Relaxed structures: C2221 Y3TaO7(110) on I-42d ZnCN2(110)

2 cells of Y3TaO7(110) on 3 of ZnCN2(110), with [1-10] along [1-1-1]; the film is strained by +4.7% and +0.6% in the plane and −1.7% along its normal. The learned potential PET-MAD placed the film on the substrate, for up to three pairs of terminations. DFT then relaxed up to 6 Å on each side of the interface, with the rest of the substrate held and the rest of the film rigid, and the same atoms of each slab alone.

The interface (36 C, 72 N, 84 O, 12 Ta, 36 Y and 36 Zn atoms), relaxed in r2SCAN+rVV10:
276
Lattice="-2.7246 6.1467 0 -13.6229 -6.1467 0 0 0 50.4" pbc="T T F"
N -12.647 1.429 7.443
N -7.197 1.429 7.443
N -1.748 1.429 7.443
C -14.275 -4.321 7.671
C -11.551 1.826 7.671
C -6.102 1.826 7.671
N -13.116 -3.891 7.878
N -10.391 2.255 7.878
N -4.942 2.255 7.878
N -14.557 -0.874 8.194
N -9.108 -0.874 8.194
N -3.659 -0.874 8.194
Zn -11.581 -4.994 8.318
Zn -13.021 -2.035 8.259
Zn -7.572 -2.035 8.259
Zn -8.857 1.152 8.318
Zn -3.408 1.152 8.318
Zn -4.847 4.112 8.259
C -15.678 -1.209 8.548
C -10.229 -1.209 8.548
C -4.779 -1.209 8.548
N -11.334 -1.469 8.985
N -5.885 -1.469 8.985
N -3.16 4.678 8.985
N -11.38 -4.729 10.373
N -8.655 1.418 10.373
N -3.206 1.418 10.373
C -12.987 1.137 10.768
C -7.538 1.137 10.768
C -2.088 1.137 10.768
Zn -11.578 -1.175 10.968
Zn -6.129 -1.175 10.968
Zn -3.405 4.971 10.968
N -11.866 0.795 11.122
N -6.417 0.795 11.122
N -0.967 0.795 11.122
N -13.195 -2.3 11.217
N -7.746 -2.3 11.217
N -5.021 3.847 11.217
Zn -12.958 -4.306 11.461
Zn -10.234 1.841 11.461
Zn -4.785 1.841 11.461
C -14.302 -1.924 11.577
C -8.853 -1.924 11.577
C -6.128 4.223 11.577
N -15.405 -1.599 11.98
N -9.956 -1.599 11.98
N -4.506 -1.599 11.98
N -12.694 -4.532 13.448
N -9.97 1.614 13.448
N -4.52 1.614 13.448
C -11.579 -4.198 13.833
C -8.855 1.948 13.833
C -3.406 1.948 13.833
Zn -10.217 -1.816 13.966
Zn -4.768 -1.816 13.966
Zn -2.043 4.331 13.966
N -10.465 -3.813 14.167
N -7.74 2.333 14.167
N -2.291 2.333 14.167
N -11.827 -0.74 14.323
N -6.378 -0.74 14.323
N -3.654 5.407 14.323
Zn -11.579 1.258 14.524
Zn -6.13 1.257 14.524
Zn -0.681 1.258 14.524
C -12.942 -1.125 14.657
C -7.493 -1.125 14.657
C -4.768 5.022 14.657
N -14.056 -1.459 15.042
N -8.607 -1.459 15.042
N -5.883 4.688 15.042
N -14.056 -4.688 16.522
N -11.332 1.459 16.522
N -5.883 1.459 16.522
C -12.942 -5.022 16.907
C -10.217 1.125 16.907
C -4.768 1.125 16.907
Zn -14.304 -1.258 17.039
Zn -8.855 -1.258 17.039
Zn -3.406 -1.257 17.039
N -14.552 0.74 17.241
N -9.103 0.74 17.241
N -3.654 0.74 17.241
N -10.465 -2.333 17.396
N -7.74 3.813 17.396
N -2.291 3.813 17.396
Zn -10.217 -4.331 17.598
Zn -7.493 1.816 17.598
Zn -2.043 1.816 17.598
C -11.579 -1.948 17.73
C -6.13 -1.948 17.73
C -3.406 4.198 17.73
N -12.694 -1.615 18.115
N -7.245 -1.614 18.115
N -4.52 4.532 18.115
N -12.702 1.55 19.57
N -7.266 1.62 19.624
N -1.78 1.618 19.58
C -14.275 -4.233 19.947
C -6.136 1.921 19.988
C -11.623 1.969 19.962
Zn -12.879 -1.89 20.133
Zn -7.587 -1.73 20.081
Zn -4.721 4.275 20.121
N -13.148 -3.883 20.261
N -5.002 2.277 20.293
N -10.542 2.425 20.301
N -3.592 -0.759 20.415
N -14.506 -0.827 20.472
Zn -11.571 -4.968 20.642
C -4.733 -1.138 20.643
N -9.183 -0.668 20.581
Zn -3.367 1.224 20.657
Zn -8.94 1.356 20.676
C -15.621 -1.177 20.828
N -5.864 -1.465 20.96
C -10.24 -1.152 20.965
N -3.124 4.688 21.226
N -11.307 -1.62 21.355
N -11.272 -4.771 22.622
N -3.026 1.478 22.651
N -8.797 1.815 22.686
C -7.657 1.386 22.84
Zn -6.068 -1.08 22.895
N -6.531 0.911 22.886
C -12.868 1.006 22.949
N -11.74 0.631 23.228
C -1.994 1.072 23.15
Zn -3.404 4.822 23.215
Zn -11.829 -1.491 23.295
N -13.502 -2.704 23.358
N -5.029 3.741 23.43
Zn -4.859 1.743 23.47
N -7.743 -1.907 23.565
C -6.074 4.384 23.587
N -0.951 0.638 23.659
Zn -10.489 2.225 23.731
Zn -12.79 -4.599 23.842
N -4.336 -1.093 23.797
C -14.559 -2.394 23.879
C -8.179 -1.016 24.314
N -1.975 4.073 24.473
N -8.502 -0.129 25.075
O -11.614 -1.703 25.19
O -5.04 1.456 25.381
O -11.333 2.2 25.532
O -12.165 -5.308 25.601
O -2.094 -0.914 25.964
O -8.016 3.645 26.036
Y -10.588 0.079 26.15
Y -3.831 3.251 26.115
Y -4.259 -0.52 26.259
Y -10.954 -3.498 26.4
Y -14.005 -1.165 26.488
Y -7.079 1.745 26.468
Y -0.743 0.657 26.572
Y -7.363 -2.349 26.658
O -13.251 -3.12 27.096
O -2.752 1.508 27.144
O -9.705 -1.819 27.226
O -6.441 -0.223 27.201
O -2.501 4.749 27.327
O -12.426 0.209 27.388
O -9.416 1.541 27.412
O -5.441 3.043 27.551
O -11.064 -4.1 28.89
O -7.209 -2.365 28.914
O -4.199 -1.034 28.883
O -0.412 0.735 28.856
O -14.207 -0.873 28.95
O -7.404 2.167 28.962
Y -13.231 -3.277 29.293
Ta -12.75 0.39 29.325
Y -2.846 1.029 29.315
Ta -5.962 3.46 29.317
Y -9.581 -2.105 29.368
Y -6.383 -0.213 29.355
Ta -9.298 1.844 29.357
Ta -2.511 4.963 29.352
O -11.267 1.641 29.712
O -4.423 4.682 29.702
O -11.756 -1.342 29.765
O -8.751 0.015 29.824
O -1.947 3.125 29.761
O -4.964 1.662 29.854
O -16.002 -0.685 31.186
O -9.19 2.388 31.186
O -12.954 0.431 31.3
O -6.143 3.504 31.3
O -9.628 -2.095 31.508
O -2.817 0.978 31.508
O -13.037 -3.525 31.584
O -6.226 -0.452 31.584
Y -11.893 -1.554 32.139
Y -5.082 1.519 32.139
Y -11.393 2.096 32.104
Y -4.581 5.169 32.104
Y -12.129 -5.445 32.526
Y -5.317 -2.372 32.526
Y -8.352 -0.332 32.492
Y -1.541 2.741 32.492
O -10.566 0.137 33.045
O -3.754 3.21 33.045
O -14.036 -1.318 33.123
O -7.225 1.755 33.123
O -7.606 -2.451 33.334
O -0.795 0.622 33.334
O -10.475 -3.965 33.436
O -3.663 -0.892 33.436
O -8.139 -0.327 34.82
O -1.328 2.747 34.82
O -12.371 -5.063 34.904
O -11.943 -2.128 34.943
O -5.56 -1.99 34.904
O -5.131 0.945 34.943
Ta -10.925 -3.754 35.286
Ta -7.496 -2.261 35.313
Y -14.082 -1.319 35.294
Ta -4.113 -0.68 35.286
Y -10.533 -0.117 35.302
Ta -0.684 0.812 35.313
Y -7.271 1.754 35.294
Y -3.722 2.956 35.302
O -9.436 -2.472 35.69
O -2.625 0.601 35.69
O -9.713 2.031 35.667
O -2.901 5.104 35.667
O -12.659 0.617 35.771
O -5.848 3.691 35.771
O -14.169 -4.82 37.152
O -7.357 -1.747 37.152
O -11.121 -3.704 37.266
O -4.31 -0.631 37.266
O -13.929 -1.5 37.546
O -10.52 -0.083 37.474
O -7.117 1.573 37.546
O -3.709 2.99 37.474
Y -9.507 -2.002 38.104
Y -12.79 0.455 38.064
Y -2.696 1.071 38.104
Y -5.978 3.528 38.064
Y -13.071 -3.445 38.51
Y -6.259 -0.371 38.51
Y -9.218 1.582 38.531
Y -2.407 4.655 38.531
O -11.511 2.096 39.12
O -4.699 5.17 39.12
O -12.147 -5.463 39.167
O -5.335 -2.389 39.167
O -11.469 -1.781 39.307
O -8.461 -0.421 39.275
O -4.658 1.292 39.307
O -1.65 2.652 39.275
O -13.177 -3.145 40.8
O -6.365 -0.072 40.8
O -9.112 1.685 40.789
O -2.301 4.758 40.789
Ta -11.719 -1.788 41.126
Ta -4.907 1.285 41.126
Y -12.297 -5.473 41.259
Y -5.486 -2.4 41.259
O -12.882 -0.21 41.304
Y -11.381 1.879 41.283
O -6.071 2.863 41.304
Y -4.569 4.953 41.283
Ta -8.341 -0.255 41.464
Ta -1.53 2.818 41.464
O -7.837 -2.17 41.64
O -1.026 0.903 41.64
O -10.744 -3.396 41.679
O -10.31 -0.559 41.676
O -3.933 -0.323 41.679
O -3.499 2.515 41.676
O -14.683 -2.552 42.968
O -7.871 0.521 42.968

The strained slab of C2221 Y3TaO7(110) alone (84 O, 12 Ta and 36 Y atoms), relaxed in r2SCAN+rVV10:
132
Lattice="-2.7246 6.1467 0 -13.6229 -6.1467 0 0 0 30.72" pbc="T T F"
O -11.925 -1.538 6.597
O -5.113 1.533 6.599
O -8.866 -3.943 6.84
O -2.055 -0.87 6.84
O -12.106 -5.425 7.057
O -5.294 -2.352 7.058
Y -10.736 0.18 7.297
Y -3.924 3.252 7.298
Y -11.044 -3.432 7.431
Y -4.231 -0.361 7.432
Y -13.818 -1.114 7.716
Y -7.006 1.959 7.717
Y -7.426 -2.411 7.793
Y -0.615 0.662 7.792
O -13.433 -3.23 8.296
O -9.644 -1.655 8.302
O -6.625 -0.157 8.297
O -2.831 1.419 8.302
O -9.387 1.615 8.51
O -2.575 4.688 8.51
O -12.276 0.162 8.722
O -5.465 3.236 8.721
O -4.26 -0.976 10.049
O -11.072 -4.049 10.05
O -7.243 -2.342 10.052
O -14.242 -0.821 10.12
O -0.431 0.732 10.052
O -7.431 2.253 10.12
Y -13.257 -3.262 10.474
Y -9.67 -2.018 10.492
Y -6.446 -0.19 10.474
Ta -12.806 0.459 10.534
Y -2.858 1.055 10.492
Ta -9.339 1.897 10.516
Ta -5.994 3.532 10.534
Ta -2.528 4.971 10.516
O -11.277 1.669 10.901
O -4.466 4.742 10.901
O -11.813 -1.349 10.988
O -8.78 0.066 10.957
O -5.001 1.725 10.988
O -1.969 3.14 10.957
O -16.028 -0.655 12.357
O -9.217 2.418 12.357
O -12.98 0.461 12.47
O -6.169 3.534 12.47
O -9.655 -2.065 12.678
O -2.843 1.009 12.678
O -13.064 -3.495 12.755
O -6.252 -0.421 12.755
Y -11.919 -1.524 13.31
Y -5.108 1.549 13.31
Y -11.419 2.126 13.275
Y -4.608 5.2 13.275
Y -12.155 -5.415 13.697
Y -5.344 -2.341 13.697
Y -8.378 -0.302 13.663
Y -1.567 2.772 13.663
O -10.592 0.167 14.216
O -3.78 3.24 14.216
O -14.063 -1.288 14.294
O -7.251 1.785 14.294
O -7.633 -2.421 14.505
O -0.821 0.652 14.505
O -10.501 -3.935 14.606
O -3.689 -0.861 14.606
O -8.166 -0.296 15.99
O -1.354 2.777 15.99
O -12.398 -5.033 16.075
O -11.969 -2.098 16.114
O -5.586 -1.96 16.075
O -5.157 0.976 16.114
Ta -10.951 -3.723 16.457
Ta -7.522 -2.231 16.484
Y -14.108 -1.289 16.465
Ta -4.139 -0.65 16.457
Y -10.56 -0.087 16.473
Ta -0.71 0.842 16.484
Y -7.297 1.784 16.465
Y -3.748 2.987 16.473
O -9.739 2.061 16.838
O -2.927 5.134 16.838
O -9.462 -2.442 16.861
O -12.686 0.648 16.942
O -2.651 0.632 16.861
O -5.874 3.721 16.942
O -14.195 -4.79 18.323
O -7.384 -1.717 18.323
O -11.148 -3.674 18.437
O -4.336 -0.601 18.437
O -10.546 -0.053 18.645
O -3.735 3.02 18.645
O -13.955 -1.47 18.717
O -7.144 1.603 18.717
Y -12.816 0.485 19.235
Y -6.005 3.558 19.235
Y -9.533 -1.972 19.275
Y -2.722 1.102 19.275
Y -13.097 -3.414 19.681
Y -6.285 -0.341 19.681
Y -9.245 1.612 19.702
Y -2.433 4.686 19.702
O -12.173 -5.432 20.338
O -5.362 -2.359 20.338
O -11.537 2.127 20.291
O -4.725 5.2 20.291
O -8.488 -0.391 20.446
O -1.676 2.683 20.446
O -11.496 -1.751 20.477
O -4.684 1.323 20.477
O -13.203 -3.115 21.971
O -6.391 -0.042 21.971
O -9.139 1.715 21.96
O -2.327 4.789 21.96
Ta -11.745 -1.758 22.297
Ta -4.934 1.315 22.297
Y -12.324 -5.443 22.43
Y -5.512 -2.37 22.43
O -12.909 -0.18 22.475
Y -11.407 1.91 22.454
O -6.097 2.894 22.475
Y -4.596 4.983 22.454
Ta -8.367 -0.225 22.635
Ta -1.556 2.849 22.635
O -10.771 -3.366 22.85
O -7.863 -2.14 22.81
O -10.337 -0.528 22.847
O -3.959 -0.293 22.85
O -1.052 0.934 22.81
O -3.525 2.545 22.847
O -14.709 -2.522 24.139
O -7.897 0.552 24.139

The interface (36 C, 72 N, 84 O, 12 Ta, 36 Y and 36 Zn atoms), relaxed in r2SCAN+rVV10:
276
Lattice="-2.7246 6.1467 0 -13.6229 -6.1467 0 0 0 48" pbc="T T F"
N -12.647 1.429 6.586
N -7.197 1.429 6.586
N -1.748 1.429 6.586
C -14.275 -4.321 6.814
C -11.551 1.826 6.814
C -6.102 1.826 6.814
N -13.116 -3.891 7.022
N -10.391 2.255 7.022
N -4.942 2.255 7.022
N -14.557 -0.874 7.338
N -9.108 -0.874 7.338
N -3.659 -0.874 7.338
Zn -13.021 -2.035 7.402
Zn -7.572 -2.035 7.402
Zn -4.847 4.112 7.402
Zn -11.581 -4.994 7.462
Zn -8.857 1.152 7.462
Zn -3.408 1.152 7.462
C -15.678 -1.209 7.691
C -10.229 -1.209 7.691
C -4.779 -1.209 7.691
N -11.334 -1.469 8.128
N -5.885 -1.469 8.128
N -3.16 4.678 8.128
N -11.38 -4.729 9.517
N -8.655 1.418 9.517
N -3.206 1.418 9.517
C -12.987 1.137 9.911
C -7.538 1.137 9.911
C -2.088 1.137 9.911
Zn -11.578 -1.175 10.111
Zn -6.129 -1.175 10.111
Zn -3.405 4.971 10.111
N -11.866 0.795 10.265
N -6.417 0.795 10.265
N -0.967 0.795 10.265
N -13.195 -2.3 10.36
N -7.746 -2.3 10.36
N -5.021 3.847 10.36
Zn -12.958 -4.306 10.604
Zn -10.234 1.841 10.604
Zn -4.785 1.841 10.604
C -14.302 -1.924 10.721
C -8.853 -1.924 10.721
C -6.128 4.223 10.721
N -15.405 -1.599 11.124
N -9.956 -1.599 11.124
N -4.506 -1.599 11.124
N -12.694 -4.532 12.592
N -9.97 1.614 12.592
N -4.52 1.614 12.592
C -11.579 -4.198 12.977
C -8.855 1.948 12.977
C -3.406 1.948 12.977
Zn -10.217 -1.816 13.109
Zn -4.768 -1.816 13.109
Zn -2.043 4.331 13.109
N -10.465 -3.813 13.311
N -7.74 2.333 13.311
N -2.291 2.333 13.311
N -11.827 -0.74 13.466
N -6.378 -0.74 13.466
N -3.654 5.407 13.466
Zn -11.579 1.258 13.668
Zn -6.13 1.257 13.668
Zn -0.681 1.258 13.668
C -12.942 -1.125 13.8
C -7.493 -1.125 13.8
C -4.768 5.022 13.8
N -14.056 -1.459 14.185
N -8.607 -1.459 14.185
N -5.883 4.688 14.185
N -14.056 -4.688 15.665
N -11.332 1.459 15.665
N -5.883 1.459 15.665
C -12.942 -5.022 16.05
C -10.217 1.125 16.05
C -4.768 1.125 16.05
Zn -14.304 -1.258 16.183
Zn -8.855 -1.258 16.183
Zn -3.406 -1.257 16.183
N -14.552 0.74 16.384
N -9.103 0.74 16.384
N -3.654 0.74 16.384
N -10.465 -2.333 16.54
N -7.74 3.813 16.54
N -2.291 3.813 16.54
Zn -10.217 -4.331 16.741
Zn -7.493 1.816 16.741
Zn -2.043 1.816 16.741
C -11.579 -1.948 16.873
C -6.13 -1.948 16.873
C -3.406 4.198 16.873
N -12.694 -1.615 17.258
N -7.245 -1.614 17.258
N -4.52 4.532 17.258
N -1.733 1.537 18.705
N -12.683 1.576 18.733
N -7.185 1.604 18.707
C -14.254 -4.287 19.12
C -11.577 1.939 19.109
C -6.072 1.928 19.093
Zn -12.97 -1.912 19.218
Zn -7.519 -1.8 19.233
N -10.471 2.349 19.435
N -4.957 2.301 19.436
Zn -4.791 4.329 19.364
N -13.152 -3.905 19.494
N -3.758 -0.763 19.468
N -14.548 -0.83 19.645
N -9.123 -0.709 19.6
Zn -3.36 1.178 19.723
Zn -8.836 1.283 19.72
Zn -11.537 -4.982 19.826
C -10.236 -1.124 19.889
C -4.857 -1.086 19.894
C -15.661 -1.166 20.029
N -11.343 -1.509 20.237
N -5.965 -1.361 20.343
N -3.151 4.707 20.458
N -8.495 1.688 21.647
N -2.993 1.463 21.695
N -11.204 -4.863 21.822
N -5.414 4.03 21.991
C -7.404 1.366 22.093
Zn -11.573 -1.393 22.207
C -12.793 0.996 22.169
Zn -6.222 -1.092 22.328
C -2.013 1.078 22.293
N -11.652 0.643 22.464
N -6.32 0.984 22.518
Zn -4.745 2.204 22.477
Zn -3.384 4.732 22.514
C -3.586 -1.569 22.616
N -13.002 -2.667 22.818
Zn -10.057 1.802 22.817
N -1.03 0.645 22.929
Zn -12.776 -4.711 23.005
N -7.673 -2.315 23.005
C -8.913 -2.134 23.043
C -14.047 -2.04 23.027
N -4.476 -0.968 23.205
N -10.089 -2.037 23.263
N -15.016 -1.369 23.331
O -3.671 3.254 23.841
O -9.398 0.932 24.472
O -12.396 -5.148 24.939
O -12.59 -0.619 25.161
O -9.468 -4.026 25.302
O -6.019 2.424 25.257
O -5.598 -2.349 25.379
O -2.65 -0.934 25.416
Y -11.568 -2.983 25.469
Y -4.809 -0.205 25.495
Y -1.303 1.038 25.534
Ta -4.461 3.529 25.548
Ta -14.535 -0.928 25.556
Y -7.999 -2.013 25.703
Ta -11.066 0.614 25.654
Ta -7.926 1.938 25.725
O -14.04 -2.806 25.768
O -7.115 0.077 25.86
O -2.859 4.946 25.912
O -3.446 1.711 26.042
O -10.181 -1.242 26.098
O -9.852 2.098 26.412
O -14.449 -0.499 27.37
O -11.398 0.523 27.544
O -1.183 1.124 27.65
O -7.601 2.1 27.585
O -4.506 3.599 27.552
O -11.495 -3.364 27.692
O -8.09 -1.854 27.829
O -4.669 -0.356 27.775
Y -3.526 1.63 28.337
Y -3.016 5.273 28.28
Y -10.326 -1.413 28.386
Y -9.816 2.236 28.525
Y -13.591 -3.284 28.714
Y -6.816 -0.1 28.66
Y -13.304 0.855 28.732
Y -6.473 3.888 28.718
O -2.156 3.334 29.249
O -12.529 -1.172 29.339
O -9.064 0.26 29.337
O -5.615 1.919 29.36
O -12.853 -5.393 29.557
O -6.041 -2.32 29.557
O -8.91 -3.834 29.658
O -2.098 -0.76 29.658
O -13.386 -3.269 31.043
O -6.575 -0.195 31.043
O -13.531 1.215 31.127
O -6.72 4.288 31.127
O -10.378 -1.997 31.166
O -3.566 1.077 31.166
Ta -12.742 -5.203 31.536
Ta -9.36 -3.622 31.509
Ta -5.931 -2.13 31.536
Y -12.517 -1.188 31.517
Ta -2.548 -0.549 31.509
Y -8.969 0.014 31.525
Y -5.706 1.885 31.517
Y -2.157 3.088 31.525
O -7.871 -2.341 31.913
O -14.959 -0.911 31.89
O -1.06 0.733 31.913
O -8.148 2.162 31.89
O -11.095 0.749 31.994
O -4.283 3.822 31.994
O -12.604 -4.689 33.375
O -5.793 -1.615 33.375
O -9.556 -3.573 33.489
O -2.745 -0.499 33.489
O -8.955 0.048 33.697
O -2.144 3.122 33.697
O -12.364 -1.382 33.774
O -5.553 1.692 33.774
Y -7.995 -1.907 34.293
Y -11.22 0.589 34.328
Y -1.184 1.166 34.293
Y -4.409 3.662 34.328
Y -11.456 -3.302 34.715
Y -14.49 -1.262 34.681
Y -4.644 -0.228 34.715
Y -7.679 1.811 34.681
O -9.893 2.28 35.235
O -3.081 5.353 35.235
O -13.363 0.825 35.312
O -6.552 3.898 35.312
O -13.745 -3.381 35.524
O -6.933 -0.308 35.524
O -9.802 -1.822 35.625
O -2.99 1.252 35.625
O -14.284 -1.281 36.992
O -11.221 0.069 37.037
O -7.472 1.792 36.992
O -4.409 3.143 37.037
O -11.704 -2.888 37.082
O -4.893 0.185 37.082
Ta -13.619 -3.241 37.463
Ta -10.249 -1.578 37.477
Ta -6.807 -0.168 37.463
Y -13.36 0.772 37.504
Ta -3.438 1.496 37.477
Y -9.851 1.991 37.522
Y -6.548 3.845 37.504
Y -3.039 5.064 37.522
O -13.054 -5.066 37.937
O -9.251 -3.317 37.934
O -6.242 -1.993 37.937
O -8.72 -0.372 37.866
O -2.439 -0.244 37.934
O -1.909 2.701 37.866
O -13.492 -2.653 39.279
O -6.68 0.42 39.279
O -10.494 -1.428 39.478
O -3.682 1.645 39.478
O -13.079 0.562 39.696
O -9.952 1.845 39.698
O -6.268 3.635 39.696
O -3.141 4.918 39.698
Y -9.426 -3.41 40.204
Y -2.615 -0.337 40.204
Y -8.654 0.139 40.294
Y -1.843 3.212 40.294
Y -12.587 -5.452 40.576
Y -5.775 -2.379 40.576
Y -12.447 -1.502 40.702
Y -5.635 1.572 40.702
O -7.974 -1.849 40.957
O -1.162 1.225 40.957
O -11.514 -3.474 41.177
O -4.702 -0.401 41.177
O -14.513 -1.234 41.408
O -7.702 1.839 41.408

The strained slab of C2221 Y3TaO7(110) alone (84 O, 12 Ta and 36 Y atoms), relaxed in r2SCAN+rVV10:
132
Lattice="-2.7246 6.1467 0 -13.6229 -6.1467 0 0 0 30.72" pbc="T T F"
O -3.557 3.329 6.576
O -9.241 0.719 7.412
O -9.452 -4.025 7.833
O -12.366 -5.292 7.886
O -5.559 -2.301 7.878
O -2.664 -0.88 7.942
O -12.598 -0.572 7.89
O -6.018 2.329 7.86
Ta -4.429 3.536 8.09
O -14.013 -2.852 8.238
Y -11.604 -3.176 8.295
Ta -11.018 0.661 8.341
Y -1.286 1.037 8.272
Y -8.063 -1.861 8.449
Ta -14.482 -0.93 8.422
Y -4.787 -0.117 8.352
Ta -7.92 2.008 8.382
O -2.824 4.907 8.692
O -10.268 -1.349 8.789
O -7.028 0.089 8.834
O -3.448 1.72 8.787
O -9.914 2.267 9.037
O -14.345 -0.75 10.243
O -11.364 0.569 10.229
O -7.649 2.257 10.239
O -4.548 3.643 10.259
O -1.147 1.161 10.351
O -11.511 -3.423 10.458
O -4.638 -0.328 10.511
O -8.151 -1.831 10.559
Y -3.066 5.244 11.006
Y -10.338 -1.385 11.107
Y -3.575 1.72 11.052
Y -9.828 2.286 11.186
Y -6.836 -0.063 11.348
Y -6.458 3.903 11.435
Y -13.607 -3.28 11.489
Y -13.28 0.847 11.501
O -9.07 0.304 12.04
O -2.172 3.331 11.993
O -12.461 -1.151 12.086
O -5.652 1.912 12.073
O -12.856 -5.387 12.288
O -6.044 -2.314 12.288
O -8.912 -3.828 12.39
O -2.101 -0.754 12.39
O -13.389 -3.263 13.774
O -6.577 -0.189 13.774
O -10.38 -1.991 13.898
O -3.569 1.083 13.898
O -13.534 1.221 13.858
O -6.722 4.294 13.858
Ta -9.362 -3.616 14.241
Y -12.52 -1.182 14.248
Ta -2.551 -0.543 14.241
Y -5.708 1.891 14.248
Ta -12.745 -5.197 14.267
Ta -5.933 -2.124 14.267
Y -8.971 0.02 14.256
Y -2.16 3.094 14.256
O -7.874 -2.334 14.644
O -14.962 -0.905 14.621
O -1.062 0.739 14.644
O -8.15 2.168 14.621
O -11.097 0.755 14.725
O -4.286 3.828 14.725
O -12.607 -4.683 16.107
O -5.795 -1.609 16.107
O -9.559 -3.567 16.22
O -2.748 -0.493 16.22
O -8.958 0.054 16.428
O -2.146 3.128 16.428
O -12.367 -1.376 16.505
O -5.555 1.698 16.505
Y -7.998 -1.901 17.025
Y -1.186 1.172 17.025
Y -11.223 0.595 17.06
Y -4.411 3.668 17.06
Y -11.458 -3.296 17.447
Y -14.493 -1.256 17.413
Y -4.647 -0.222 17.447
Y -7.682 1.817 17.413
O -13.366 0.831 18.043
O -9.895 2.286 17.966
O -6.554 3.904 18.043
O -3.084 5.359 17.966
O -13.747 -3.375 18.255
O -6.936 -0.302 18.255
O -9.804 -1.816 18.356
O -2.993 1.258 18.356
O -14.287 -1.275 19.723
O -7.475 1.798 19.723
O -11.707 -2.882 19.814
O -11.223 0.075 19.768
O -4.895 0.191 19.814
O -4.412 3.148 19.768
Ta -13.621 -3.235 20.195
Ta -10.252 -1.572 20.208
Ta -6.81 -0.162 20.195
Y -13.362 0.778 20.235
Ta -3.44 1.502 20.208
Y -6.551 3.851 20.235
Y -9.854 1.997 20.253
Y -3.042 5.07 20.253
O -8.723 -0.366 20.597
O -1.912 2.708 20.597
O -13.057 -5.06 20.668
O -9.253 -3.311 20.666
O -6.245 -1.987 20.668
O -2.442 -0.238 20.666
O -13.494 -2.647 22.01
O -6.683 0.426 22.01
O -10.496 -1.422 22.21
O -3.685 1.651 22.21
O -13.082 0.568 22.427
O -9.955 1.851 22.429
O -6.271 3.641 22.427
O -3.143 4.924 22.429
Y -9.429 -3.404 22.936
Y -2.617 -0.331 22.936
Y -8.657 0.145 23.025
Y -1.845 3.218 23.025
Y -12.589 -5.447 23.307
Y -5.778 -2.373 23.307
Y -12.449 -1.496 23.433
Y -5.638 1.578 23.433
O -7.977 -1.843 23.689
O -1.165 1.231 23.689
O -11.516 -3.468 23.908
O -4.705 -0.395 23.908
O -14.516 -1.228 24.14
O -7.705 1.845 24.14
